Relaxed point defects in PdIn2O4 (P21/c)

Each is one defect in a periodic cell, named by the atoms that it adds and removes. Nearby atoms may have rearranged, and its site needn't be the most stable one. Unless it was free, the lattice is the bulk crystal's, which may come from another functional.

One interstitial In atom (In25O48Pd12, charge +1), loosely relaxed in r2SCAN+rVV10:
85
Lattice="0 -10.7979 0 0.3049 -5.399 -9.6181 9.967 -5.399 -0.2279" pbc="T T T"
Pd 10.172 -16.17 -9.828
Pd 10.208 -10.812 -9.817
Pd 3.638 -16.196 -9.689
Pd 6.928 -16.171 -9.732
Pd 7.057 -10.753 -9.743
In 2.881 -10.617 -9.189
O 4.43 -14.453 -9.077
O 7.66 -14.401 -9.12
O 1.187 -9.089 -8.982
O 7.71 -9.006 -9.018
O 0.962 -14.48 -8.88
O 4.279 -8.991 -8.931
In 9.315 -13.288 -8.359
In 9.349 -18.632 -8.3
In 5.984 -13.212 -8.272
In 2.712 -13.462 -8.232
In 6.015 -7.874 -8.231
O 4.408 -17.16 -8.068
O 7.67 -17.208 -8.125
O 7.643 -11.823 -8.1
In 2.705 -7.672 -8.058
O 1.093 -11.754 -7.993
O 0.938 -6.443 -7.972
O 4.202 -11.892 -7.934
O 9.419 -14.56 -6.681
O 6.084 -14.511 -6.585
O 2.715 -9.273 -6.619
O 9.396 -9.134 -6.622
O 2.747 -14.574 -6.467
O 6.055 -9.165 -6.545
In 7.712 -15.959 -6.424
In 7.71 -10.557 -6.394
In 4.419 -15.963 -6.338
In 1.044 -5.178 -6.264
In 1.056 -10.616 -6.163
In 4.396 -10.637 -6.242
O 9.348 -17.186 -5.7
O 9.355 -11.762 -5.699
O 2.719 -6.454 -5.727
O 6.071 -11.756 -5.578
O 6.055 -6.372 -5.65
O 2.698 -11.782 -5.437
Pd 10.105 -13.509 -5.032
Pd 3.447 -8.2 -4.966
Pd 10.108 -8.119 -5.008
Pd 6.807 -13.501 -4.942
Pd 6.786 -8.11 -4.937
Pd 3.459 -13.538 -4.829
O 7.555 -15.262 -4.335
O 4.192 -15.317 -4.244
O 7.529 -9.844 -4.238
O 4.197 -9.892 -4.136
O 0.879 -9.85 -4.088
O 0.906 -4.482 -4.144
In 9.192 -11.03 -3.574
In 9.169 -16.414 -3.545
In 2.533 -5.698 -3.473
In 5.894 -5.605 -3.53
In 2.531 -11.085 -3.356
In 5.872 -11.061 -3.447
O 4.157 -7.205 -3.392
O 7.526 -12.457 -3.311
O 7.5 -7.056 -3.315
O 0.818 -12.459 -3.158
O 4.188 -12.513 -3.193
O 0.843 -7.083 -3.174
O 9.252 -9.764 -1.855
O 9.218 -15.157 -1.826
O 5.925 -9.762 -1.761
O 6.089 -4.261 -1.795
O 2.551 -9.81 -1.676
O 2.568 -4.353 -1.726
In 7.581 -13.634 -1.55
In 4.187 -8.433 -1.612
In 7.557 -8.34 -1.636
In 0.874 -8.367 -1.46
In 0.913 -2.892 -1.471
In 4.233 -13.707 -1.43
Pd 4.321 -5.769 -1.301
O 9.217 -12.529 -0.835
O 9.205 -7.194 -0.845
O 5.907 -7.103 -0.8
O 5.88 -12.525 -0.741
O 2.539 -1.729 -0.696
O 2.403 -7.202 -0.623

One interstitial In atom (In25O48Pd12, charge +2, atomic moments summing to 1 μB), loosely relaxed in r2SCAN+rVV10:
85
Lattice="0 -10.7979 0 0.3049 -5.399 -9.6181 9.967 -5.399 -0.2279" pbc="T T T"
Pd 10.166 -16.174 -9.834
Pd 10.224 -10.788 -9.83
Pd 3.624 -16.178 -9.687
Pd 6.952 -16.197 -9.737
Pd 7.048 -10.797 -9.72
O 4.434 -14.435 -9.119
O 7.671 -14.42 -9.115
In 2.851 -10.546 -9.104
O 1.169 -9.082 -8.962
O 7.7 -9.038 -9.045
O 1.012 -14.432 -8.949
O 4.27 -8.958 -8.921
In 9.358 -18.65 -8.341
In 9.322 -13.285 -8.345
In 5.991 -13.233 -8.265
In 2.746 -13.438 -8.249
In 6.022 -7.873 -8.224
O 7.687 -17.233 -8.13
O 4.419 -17.141 -8.082
O 7.652 -11.841 -8.088
O 1.124 -11.758 -8.011
In 2.701 -7.633 -8.028
O 0.933 -6.414 -7.975
O 4.207 -11.869 -7.937
O 9.42 -14.563 -6.672
O 9.402 -9.129 -6.651
O 6.085 -14.525 -6.585
O 2.726 -9.26 -6.601
O 2.752 -14.566 -6.483
O 6.062 -9.173 -6.545
In 7.717 -15.966 -6.432
In 7.719 -10.564 -6.39
In 4.419 -15.96 -6.344
In 1.045 -5.171 -6.255
In 1.056 -10.621 -6.162
In 4.407 -10.629 -6.221
O 9.347 -17.179 -5.7
O 9.36 -11.762 -5.691
O 2.726 -6.461 -5.74
O 6.058 -6.391 -5.672
O 6.07 -11.767 -5.579
O 2.712 -11.77 -5.431
Pd 10.108 -13.51 -5.031
Pd 10.101 -8.114 -5.02
Pd 6.801 -13.516 -4.941
Pd 3.448 -8.187 -4.944
Pd 6.792 -8.125 -4.936
Pd 3.459 -13.535 -4.834
O 7.538 -15.271 -4.311
O 4.187 -15.325 -4.246
O 7.529 -9.864 -4.246
O 4.198 -9.863 -4.079
O 0.879 -9.85 -4.092
O 0.891 -4.474 -4.143
In 9.182 -11.043 -3.563
In 5.886 -5.637 -3.572
In 9.168 -16.417 -3.548
In 5.881 -11.09 -3.451
In 2.517 -5.664 -3.472
In 2.515 -11.081 -3.351
O 4.152 -7.173 -3.361
O 7.52 -12.5 -3.302
O 7.492 -7.066 -3.306
O 0.81 -12.464 -3.161
O 4.173 -12.507 -3.195
O 0.857 -7.07 -3.182
O 9.252 -9.76 -1.854
O 9.219 -15.145 -1.837
O 5.97 -9.794 -1.768
O 5.935 -4.382 -1.753
O 2.527 -9.792 -1.671
In 4.238 -8.522 -1.68
O 2.575 -4.333 -1.702
In 7.552 -13.715 -1.569
In 7.569 -8.34 -1.619
In 0.897 -8.322 -1.471
In 0.897 -2.882 -1.462
In 4.19 -13.645 -1.407
Pd 4.263 -5.776 -1.232
O 9.204 -12.53 -0.867
O 5.904 -12.558 -0.76
O 9.201 -7.173 -0.828
O 5.872 -7.124 -0.789
O 2.542 -7.112 -0.714
O 2.501 -1.705 -0.668

O in place of one Pd atom (In24O49Pd11, charge -2), loosely relaxed in r2SCAN+rVV10:
84
Lattice="0 -10.7979 0 0.3049 -5.399 -9.6181 9.967 -5.399 -0.2279" pbc="T T T"
O 0.894 -15.277 -9.537
O 7.715 -14.474 -9.09
O 4.358 -9.078 -9.054
O 7.681 -9.061 -9.091
O 4.368 -14.454 -9.02
O 1.058 -9.088 -9.016
In 9.404 -13.149 -8.524
In 9.323 -18.694 -8.303
O 1.116 -14.603 -8.255
In 6.06 -13.292 -8.34
In 6.006 -7.879 -8.317
In 2.745 -13.232 -8.153
O 7.655 -11.824 -8.153
In 2.688 -7.884 -8.247
O 4.339 -17.244 -8.072
O 7.645 -17.244 -8.149
O 4.383 -11.832 -8.088
O 1.02 -11.837 -7.963
O 1.099 -6.668 -7.744
O 9.403 -14.498 -6.744
O 6.061 -14.519 -6.611
O 6.069 -9.156 -6.621
O 9.285 -9.129 -6.578
In 7.73 -15.931 -6.487
O 2.797 -9.147 -6.53
O 2.862 -14.508 -6.43
In 4.402 -10.575 -6.371
In 7.699 -10.595 -6.419
In 1.071 -5.154 -6.36
In 4.398 -15.985 -6.347
In 1.066 -10.53 -6.308
O 9.359 -17.147 -5.732
O 9.348 -11.735 -5.682
O 6.036 -6.37 -5.693
O 2.738 -11.775 -5.61
O 6.037 -11.742 -5.613
O 2.749 -6.316 -5.486
Pd 10.114 -13.498 -5.075
Pd 6.778 -13.503 -4.973
Pd 6.765 -8.108 -4.993
Pd 10.098 -8.1 -5.036
Pd 3.476 -8.094 -4.886
Pd 3.524 -13.487 -4.847
O 7.481 -15.292 -4.422
O 4.23 -9.86 -4.265
O 7.52 -9.833 -4.265
O 0.921 -9.865 -4.22
O 0.894 -4.453 -4.193
O 4.236 -15.231 -4.148
In 9.164 -16.443 -3.584
In 9.199 -11.054 -3.605
In 2.551 -11.033 -3.473
In 5.864 -11.019 -3.483
In 5.873 -5.635 -3.509
O 7.463 -7.079 -3.379
In 2.521 -5.627 -3.421
O 7.477 -12.446 -3.324
O 0.883 -12.449 -3.21
O 4.2 -12.43 -3.222
O 0.864 -7.091 -3.168
O 4.174 -7.064 -3.239
O 9.101 -14.922 -2.267
O 9.278 -9.857 -1.882
O 2.691 -9.791 -1.777
O 5.921 -9.758 -1.776
O 5.918 -4.373 -1.79
In 7.58 -8.376 -1.667
O 2.566 -4.377 -1.708
In 4.23 -13.759 -1.564
In 7.58 -13.721 -1.6
In 0.869 -8.497 -1.517
In 4.223 -8.311 -1.519
In 0.871 -2.876 -1.461
O 9.142 -7.184 -1.015
O 9.282 -12.656 -0.756
O 2.587 -12.562 -0.761
O 5.889 -12.565 -0.82
O 5.904 -7.165 -0.835
O 2.498 -7.219 -0.696
Pd 6.643 -10.808 -0.159
Pd 6.651 -5.405 -0.17
Pd 3.321 -10.812 -0.093
Pd 3.286 -5.432 -0.09
Pd 0.023 -5.455 -0.002

O in place of one Pd atom (In24O49Pd11, charge -4), loosely relaxed in r2SCAN+rVV10:
84
Lattice="0 -10.7979 0 0.3049 -5.399 -9.6181 9.967 -5.399 -0.2279" pbc="T T T"
Pd 10.233 -16.103 -9.793
Pd 3.638 -10.905 -9.642
In 9.752 -12.014 -9.299
O 7.655 -14.561 -9.202
O 0.902 -8.796 -9.221
O 4.386 -9.148 -9.068
O 7.762 -9.051 -9.074
O 4.371 -14.555 -8.859
In 2.648 -7.996 -8.371
O 1.093 -14.37 -8.35
In 6.197 -13.344 -8.333
In 6.011 -7.95 -8.32
O 7.827 -11.791 -8.203
In 9.39 -18.504 -8.117
O 4.304 -17.371 -8.105
O 7.524 -17.212 -8.128
O 4.51 -11.896 -8.059
In 2.749 -13.17 -8.013
O 1.194 -11.576 -8.004
O 1.263 -6.555 -7.702
In 4.454 -15.972 -6.556
O 6.126 -14.536 -6.567
O 9.41 -14.533 -6.594
O 6.104 -9.236 -6.644
O 9.309 -9.228 -6.559
O 2.813 -9.117 -6.561
In 7.819 -15.96 -6.389
O 2.921 -14.538 -6.355
In 7.766 -10.678 -6.355
In 4.404 -10.582 -6.401
In 1.143 -5.032 -6.355
In 1.064 -10.489 -6.25
O 9.423 -17.387 -6.139
O 2.776 -11.835 -5.711
O 5.984 -6.344 -5.686
O 6.07 -11.795 -5.632
O 9.494 -11.701 -5.581
O 2.844 -6.202 -5.443
Pd 6.725 -8.12 -5.02
Pd 10.074 -8.125 -5.033
Pd 6.803 -13.549 -4.907
Pd 3.478 -8.057 -4.905
Pd 3.539 -13.469 -4.787
Pd 0.189 -8.143 -4.743
O 7.524 -15.368 -4.336
O 4.15 -9.864 -4.313
O 0.838 -9.978 -4.155
O 7.507 -9.82 -4.238
O 0.851 -4.32 -3.797
O 4.183 -4.281 -3.773
In 9.213 -11.215 -3.5
In 5.812 -10.986 -3.543
In 5.834 -5.627 -3.533
In 2.505 -11.021 -3.388
O 7.342 -7.114 -3.414
In 2.504 -5.684 -3.362
O 0.874 -12.436 -3.292
O 7.372 -12.397 -3.288
O 4.172 -12.369 -3.214
O 4.176 -7.096 -3.215
In 9.21 -16.389 -2.968
O 0.955 -7.121 -3.047
O 9.08 -14.36 -2.536
O 9.085 -9.977 -1.851
O 5.743 -9.813 -1.789
O 6.004 -4.403 -1.766
In 4.225 -13.884 -1.662
O 2.701 -9.765 -1.703
In 7.434 -8.544 -1.748
In 0.868 -3.11 -1.739
O 9.03 -7.327 -1.552
O 2.559 -4.517 -1.592
In 7.548 -13.575 -1.488
In 4.183 -8.282 -1.433
In 0.805 -8.635 -1.07
O 2.602 -12.632 -0.875
O 5.773 -12.638 -0.786
O 0.294 -10.664 -0.831
O 5.905 -7.161 -0.809
O 9.262 -12.543 -0.588
O 2.512 -7.274 -0.584
Pd 6.497 -10.843 -0.154
Pd 6.69 -5.385 -0.156
Pd 3.332 -10.882 -0.104

O in place of one Pd atom (In24O49Pd11, charge -1, atomic moments summing to 0.9 μB), loosely relaxed in r2SCAN+rVV10:
84
Lattice="0 -10.7979 0 0.3049 -5.399 -9.6181 9.967 -5.399 -0.2279" pbc="T T T"
O 1.457 -15.376 -9.542
O 7.689 -14.472 -9.09
O 4.34 -9.074 -9.064
O 7.668 -9.05 -9.099
O 4.333 -14.44 -9.016
O 1.041 -9.106 -9.015
In 9.387 -13.167 -8.522
In 9.277 -18.666 -8.319
O 1.08 -14.696 -8.343
In 6.052 -13.282 -8.318
In 5.984 -7.876 -8.329
O 7.655 -11.818 -8.157
In 2.669 -7.905 -8.245
O 4.293 -17.219 -8.082
O 7.608 -17.229 -8.138
In 2.711 -13.205 -8.128
O 4.368 -11.83 -8.098
O 0.984 -11.865 -7.952
O 1.086 -6.678 -7.754
O 9.392 -14.502 -6.737
O 6.061 -14.52 -6.596
O 6.067 -9.136 -6.627
O 9.337 -9.113 -6.619
O 2.83 -14.526 -6.458
O 2.781 -9.154 -6.524
In 7.728 -15.931 -6.447
In 4.404 -10.572 -6.384
In 7.701 -10.571 -6.437
In 4.396 -15.978 -6.336
In 1.047 -10.527 -6.294
In 1.067 -5.19 -6.342
O 9.359 -17.127 -5.695
O 9.333 -11.73 -5.69
O 6.035 -6.347 -5.667
O 2.725 -11.783 -5.645
O 6.045 -11.743 -5.634
O 2.754 -6.318 -5.485
Pd 10.101 -13.491 -5.078
Pd 10.106 -18.883 -5.041
Pd 6.783 -13.495 -4.963
Pd 6.763 -8.094 -4.992
Pd 3.508 -13.491 -4.87
Pd 3.474 -8.097 -4.889
O 7.509 -15.265 -4.355
O 4.226 -9.869 -4.292
O 7.516 -9.825 -4.284
O 0.899 -9.843 -4.16
O 0.892 -4.445 -4.201
O 4.231 -15.216 -4.146
In 9.191 -11.033 -3.617
In 9.164 -16.447 -3.516
In 2.552 -11.05 -3.509
In 5.861 -11.013 -3.501
In 5.871 -5.627 -3.501
O 7.457 -7.079 -3.369
In 2.521 -5.611 -3.43
O 7.484 -12.439 -3.317
O 0.884 -12.452 -3.206
O 4.197 -12.441 -3.246
O 0.856 -7.074 -3.193
O 4.166 -7.054 -3.243
O 9.151 -15.029 -2.047
O 9.27 -9.871 -1.876
O 2.746 -9.79 -1.827
O 5.903 -9.761 -1.779
O 5.918 -4.365 -1.786
In 7.572 -8.379 -1.661
O 2.554 -4.37 -1.707
In 4.224 -13.766 -1.586
In 7.58 -13.724 -1.616
In 0.903 -8.485 -1.593
In 4.231 -8.27 -1.513
In 0.859 -2.888 -1.463
O 9.142 -7.19 -1.014
O 9.314 -12.69 -0.771
O 5.862 -12.554 -0.823
O 2.583 -12.542 -0.765
O 5.906 -7.16 -0.822
O 2.476 -7.227 -0.685
Pd 6.615 -10.8 -0.156
Pd 6.646 -5.4 -0.167
Pd 3.284 -10.781 -0.101
Pd 3.271 -5.431 -0.096
Pd 0.021 -5.475 -0.007

O in place of one Pd atom (In24O49Pd11, charge -3, atomic moments summing to 0.9 μB), loosely relaxed in r2SCAN+rVV10:
84
Lattice="0 -10.7979 0 0.3049 -5.399 -9.6181 9.967 -5.399 -0.2279" pbc="T T T"
Pd 6.872 -16.22 -9.757
Pd 3.608 -16.238 -9.679
Pd 6.856 -10.742 -9.716
Pd 3.647 -10.861 -9.644
Pd 0.326 -10.795 -9.593
In 9.716 -11.182 -9.285
O 7.663 -14.544 -9.076
O 1.11 -9.054 -9.12
O 4.405 -14.51 -8.956
O 4.361 -9.085 -8.989
O 7.68 -9.035 -8.996
O 1.011 -14.494 -8.792
In 6.171 -13.305 -8.264
In 9.363 -18.58 -8.211
In 2.712 -13.359 -8.181
O 7.765 -11.706 -8.176
In 2.592 -7.93 -8.241
In 6 -7.891 -8.224
O 7.572 -17.214 -8.134
O 4.282 -17.299 -8.046
O 4.399 -11.921 -8.038
O 1.165 -11.806 -8.032
O 1.149 -6.447 -7.774
O 6.103 -14.578 -6.552
O 9.417 -9.303 -6.647
O 6.094 -9.227 -6.553
O 9.456 -14.581 -6.549
O 2.797 -9.17 -6.498
In 7.805 -15.972 -6.415
O 2.809 -14.6 -6.442
In 4.4 -10.632 -6.355
In 4.44 -16.024 -6.35
In 7.752 -10.684 -6.317
In 1.073 -10.604 -6.321
O 9.4 -17.418 -6.128
In 1.12 -5.24 -6.098
O 6.062 -6.445 -5.67
O 2.751 -11.828 -5.571
O 6.048 -11.834 -5.611
O 9.407 -11.831 -5.497
O 2.806 -6.375 -5.447
Pd 10.091 -8.165 -5.06
Pd 6.771 -13.581 -4.889
Pd 3.518 -13.546 -4.853
Pd 6.82 -8.17 -4.939
Pd 3.492 -8.152 -4.843
Pd 0.212 -8.219 -4.717
O 7.495 -15.419 -4.32
O 7.58 -9.913 -4.264
O 4.28 -15.294 -4.186
O 0.9 -10.046 -4.222
O 4.19 -9.923 -4.222
O 0.896 -4.434 -3.965
In 5.853 -10.99 -3.468
In 5.889 -5.735 -3.468
In 9.212 -11.216 -3.429
In 2.53 -11.106 -3.409
In 2.622 -5.65 -3.351
O 7.336 -12.437 -3.259
O 7.502 -7.152 -3.298
In 9.173 -16.371 -3.187
O 0.828 -12.483 -3.245
O 4.185 -12.484 -3.224
O 4.226 -7.144 -3.202
O 9.274 -14.076 -3.104
O 1.075 -7.04 -3.1
O 9.203 -9.863 -1.836
O 5.89 -9.736 -1.768
O 5.921 -4.381 -1.793
O 2.559 -9.811 -1.687
O 2.687 -4.404 -1.667
In 7.605 -13.749 -1.579
In 0.916 -3.032 -1.557
In 4.258 -13.738 -1.498
In 4.222 -8.359 -1.454
In 7.62 -8.369 -1.461
O 9.057 -15.397 -1.288
In 0.8 -8.427 -1.335
O 9.282 -7.126 -1.252
O 2.547 -12.551 -0.784
O 5.878 -12.621 -0.762
O 5.897 -7.139 -0.773
O 9.183 -12.554 -0.745
O 2.569 -7.225 -0.671

O in place of one In atom (In23O49Pd12, charge -1, atomic moments summing to 1.8 μB), loosely relaxed in r2SCAN+rVV10:
84
Lattice="0 -10.7979 0 0.3049 -5.399 -9.6181 9.967 -5.399 -0.2279" pbc="T T T"
Pd 10.261 -16.208 -9.793
O 4.392 -14.496 -9.065
O 7.648 -14.473 -9.101
O 7.731 -9.08 -9.104
O 1.044 -14.442 -9.042
O 4.43 -9.089 -9.044
O 1.067 -9.036 -8.929
In 9.303 -13.344 -8.438
In 9.391 -18.721 -8.332
In 6.007 -13.272 -8.304
In 6.06 -7.89 -8.295
O 7.679 -17.25 -8.159
In 2.709 -13.333 -8.223
In 2.767 -7.94 -8.234
O 4.344 -17.265 -8.106
O 4.349 -11.855 -8.053
O 7.689 -11.857 -8.137
O 1.045 -11.861 -7.97
O 0.969 -6.366 -8.002
O 0.832 -5.51 -6.921
O 9.425 -14.515 -6.682
O 6.105 -14.53 -6.602
O 6.108 -9.157 -6.594
In 7.714 -15.972 -6.46
O 2.92 -14.414 -6.483
O 2.821 -9.156 -6.521
O 9.228 -8.981 -6.544
In 4.334 -15.97 -6.406
In 7.813 -10.558 -6.427
In 1.107 -10.561 -6.291
In 4.442 -10.595 -6.34
O 9.391 -17.119 -5.739
O 6.041 -6.358 -5.68
O 9.282 -11.8 -5.563
O 6.108 -11.733 -5.622
O 2.801 -6.456 -5.597
O 2.753 -11.716 -5.525
Pd 6.814 -13.497 -4.967
Pd 6.79 -8.1 -4.97
Pd 10.105 -8.079 -5.011
Pd 3.539 -13.452 -4.877
Pd 3.538 -8.106 -4.877
Pd 0.172 -8.065 -4.819
O 7.534 -15.262 -4.329
O 4.248 -15.227 -4.262
O 4.264 -9.87 -4.188
O 0.926 -9.816 -4.186
O 7.527 -9.822 -4.232
In 2.472 -5.54 -3.663
O 0.811 -4.226 -3.708
In 9.2 -16.401 -3.619
In 5.884 -11.05 -3.471
In 9.18 -11.009 -3.519
In 5.846 -5.629 -3.526
In 2.557 -11.013 -3.424
O 7.505 -12.482 -3.305
O 7.495 -7.047 -3.342
O 0.864 -12.393 -3.171
O 4.193 -12.444 -3.192
O 0.868 -7.04 -3.189
O 4.157 -7.023 -3.249
O 9.267 -15.151 -1.906
O 5.911 -9.768 -1.771
O 5.966 -4.385 -1.793
O 2.599 -9.763 -1.717
O 9.161 -9.808 -1.749
O 2.684 -4.444 -1.738
In 7.579 -13.734 -1.594
In 4.232 -8.319 -1.565
In 7.548 -8.334 -1.644
In 0.935 -3.06 -1.597
In 4.248 -13.761 -1.535
In 0.931 -8.287 -1.483
O 9.215 -12.538 -0.873
O 9.25 -7.201 -0.905
O 5.901 -12.58 -0.805
O 5.903 -7.162 -0.819
O 2.585 -7.181 -0.693
O 2.527 -1.813 -0.714
Pd 9.958 -16.198 -0.281
Pd 6.627 -10.82 -0.154
Pd 6.67 -5.422 -0.157
Pd 3.311 -10.835 -0.107
Pd 3.355 -5.441 -0.085

O in place of one In atom (In23O49Pd12, charge -3), loosely relaxed in r2SCAN+rVV10:
84
Lattice="0 -10.7979 0 0.3049 -5.399 -9.6181 9.967 -5.399 -0.2279" pbc="T T T"
Pd 10.267 -16.219 -9.764
O 4.424 -14.468 -9.07
O 7.688 -14.426 -9.09
O 7.706 -9.068 -9.111
O 1.057 -14.452 -9.022
O 1.111 -9.088 -8.956
O 4.355 -9.024 -9.032
In 9.405 -13.265 -8.437
In 9.397 -18.728 -8.333
In 6.035 -13.24 -8.317
In 6.04 -7.89 -8.321
O 4.436 -17.211 -8.196
O 7.673 -17.243 -8.174
In 2.716 -13.332 -8.227
In 2.679 -7.735 -8.151
O 4.358 -11.845 -8.051
O 7.684 -11.816 -8.121
O 0.988 -6.464 -8.125
O 1.063 -11.873 -7.95
O 9.409 -14.52 -6.699
O 6.133 -14.507 -6.616
O 2.835 -9.183 -6.563
O 6.092 -9.141 -6.598
O 9.171 -8.92 -6.557
In 7.742 -15.967 -6.471
In 4.404 -15.934 -6.494
O 2.907 -14.439 -6.502
In 7.828 -10.487 -6.438
In 4.445 -10.594 -6.34
In 1.12 -10.538 -6.293
O 2.984 -6.551 -5.846
O 9.4 -17.095 -5.743
O 6.07 -6.342 -5.692
O 0.662 -5.684 -5.655
O 6.149 -11.711 -5.635
O 2.765 -11.715 -5.524
O 9.373 -11.727 -5.481
Pd 6.829 -13.487 -4.974
Pd 10.081 -13.51 -4.993
Pd 6.784 -8.087 -4.957
Pd 10.078 -8.046 -4.97
Pd 3.534 -13.465 -4.9
Pd 3.585 -8.15 -4.934
O 4.177 -15.269 -4.326
O 7.504 -15.261 -4.321
O 0.93 -9.847 -4.181
O 7.539 -9.828 -4.227
O 4.253 -9.899 -4.146
In 2.291 -5.555 -4.008
In 9.188 -16.4 -3.601
In 5.89 -11.043 -3.463
In 5.778 -5.629 -3.55
O 0.749 -4.143 -3.549
In 2.556 -11.049 -3.402
In 9.167 -10.987 -3.379
O 7.513 -12.475 -3.313
O 4.105 -7.013 -3.305
O 7.458 -7.019 -3.328
O 4.227 -12.471 -3.223
O 0.863 -12.368 -3.148
O 0.831 -7.043 -3.145
O 9.251 -15.12 -1.917
O 5.922 -9.733 -1.777
O 2.695 -4.457 -1.774
O 5.948 -4.378 -1.812
O 9.117 -9.794 -1.665
O 2.604 -9.727 -1.743
In 7.576 -13.746 -1.606
In 4.218 -8.278 -1.606
In 7.552 -8.293 -1.622
In 0.964 -3.06 -1.559
In 4.225 -13.767 -1.536
In 0.928 -8.293 -1.453
O 9.254 -7.19 -0.978
O 9.193 -12.545 -0.865
O 2.573 -12.558 -0.799
O 5.916 -12.555 -0.844
O 5.885 -7.139 -0.828
O 2.589 -7.173 -0.681
Pd 3.351 -10.802 -0.158
Pd 6.643 -10.788 -0.157
Pd 6.656 -5.404 -0.163
Pd 0.022 -10.832 -0.067
Pd 3.336 -5.407 -0.09

O in place of one In atom (In23O49Pd12, charge -5), loosely relaxed in r2SCAN+rVV10:
84
Lattice="0 -10.7979 0 0.3049 -5.399 -9.6181 9.967 -5.399 -0.2279" pbc="T T T"
Pd 10.207 -16.292 -9.785
Pd 3.575 -10.842 -9.691
O 4.382 -14.564 -9.327
O 7.674 -14.474 -9.215
O 4.315 -9.064 -9.059
O 7.646 -9.099 -9.073
O 1.093 -14.546 -8.958
O 0.988 -9.131 -9.027
In 9.266 -13.302 -8.357
In 9.406 -18.812 -8.305
In 5.96 -13.387 -8.283
In 2.571 -7.888 -8.267
In 5.952 -7.878 -8.286
O 7.625 -17.285 -8.155
O 7.598 -11.822 -8.187
O 4.227 -17.277 -8.12
O 4.291 -11.815 -8.097
O 0.923 -6.549 -8.052
In 2.805 -13.492 -8.022
O 1.041 -11.933 -7.966
O 4.6 -14.136 -6.898
O 9.653 -14.527 -6.69
O 7.141 -14.115 -6.701
O 2.827 -9.177 -6.57
O 6.058 -9.143 -6.6
O 9.148 -9 -6.544
In 3.97 -15.995 -6.392
In 7.72 -16.037 -6.444
In 4.439 -10.62 -6.369
In 7.813 -10.581 -6.442
In 1.123 -10.61 -6.314
O 2.22 -14.489 -6.191
O 9.366 -17.131 -5.73
O 5.914 -6.253 -5.711
O 2.731 -11.731 -5.551
O 6.136 -11.692 -5.591
O 2.598 -6.51 -5.553
O 9.287 -11.742 -5.509
Pd 10.039 -8.087 -4.983
Pd 6.701 -8.045 -4.983
Pd 7.036 -13.405 -4.913
Pd 3.465 -8.14 -4.901
Pd 3.321 -13.508 -4.823
Pd 0.181 -8.084 -4.781
O 7.549 -15.261 -4.277
O 0.92 -9.866 -4.168
O 4.216 -9.892 -4.226
O 7.468 -9.743 -4.214
O 4.077 -4.478 -4.219
In 9.18 -16.41 -3.575
In 2.341 -5.598 -3.616
In 5.773 -5.568 -3.595
O 0.721 -4.235 -3.632
In 5.844 -11.026 -3.492
In 9.098 -11.024 -3.529
In 2.53 -11.084 -3.437
O 4.095 -7.034 -3.28
O 7.393 -7.011 -3.346
O 4.216 -12.46 -3.215
O 0.812 -12.409 -3.156
O 7.426 -12.421 -3.131
O 0.785 -7.079 -3.081
O 9.226 -15.166 -1.856
O 2.546 -9.792 -1.785
O 5.885 -9.783 -1.796
O 5.879 -4.379 -1.826
O 9.066 -9.892 -1.739
In 7.501 -8.335 -1.665
O 2.608 -4.487 -1.741
In 4.169 -13.785 -1.559
In 4.177 -8.294 -1.611
In 0.846 -3.118 -1.597
In 7.521 -13.777 -1.536
In 0.906 -8.344 -1.375
O 9.191 -7.219 -0.985
O 9.164 -12.657 -0.768
O 5.817 -12.607 -0.759
O 5.843 -7.173 -0.812
O 2.461 -1.859 -0.822
O 2.533 -7.213 -0.631
Pd 3.248 -10.883 -0.2
Pd 6.596 -10.837 -0.164
Pd 9.957 -5.494 -0.244
Pd 6.585 -5.428 -0.17
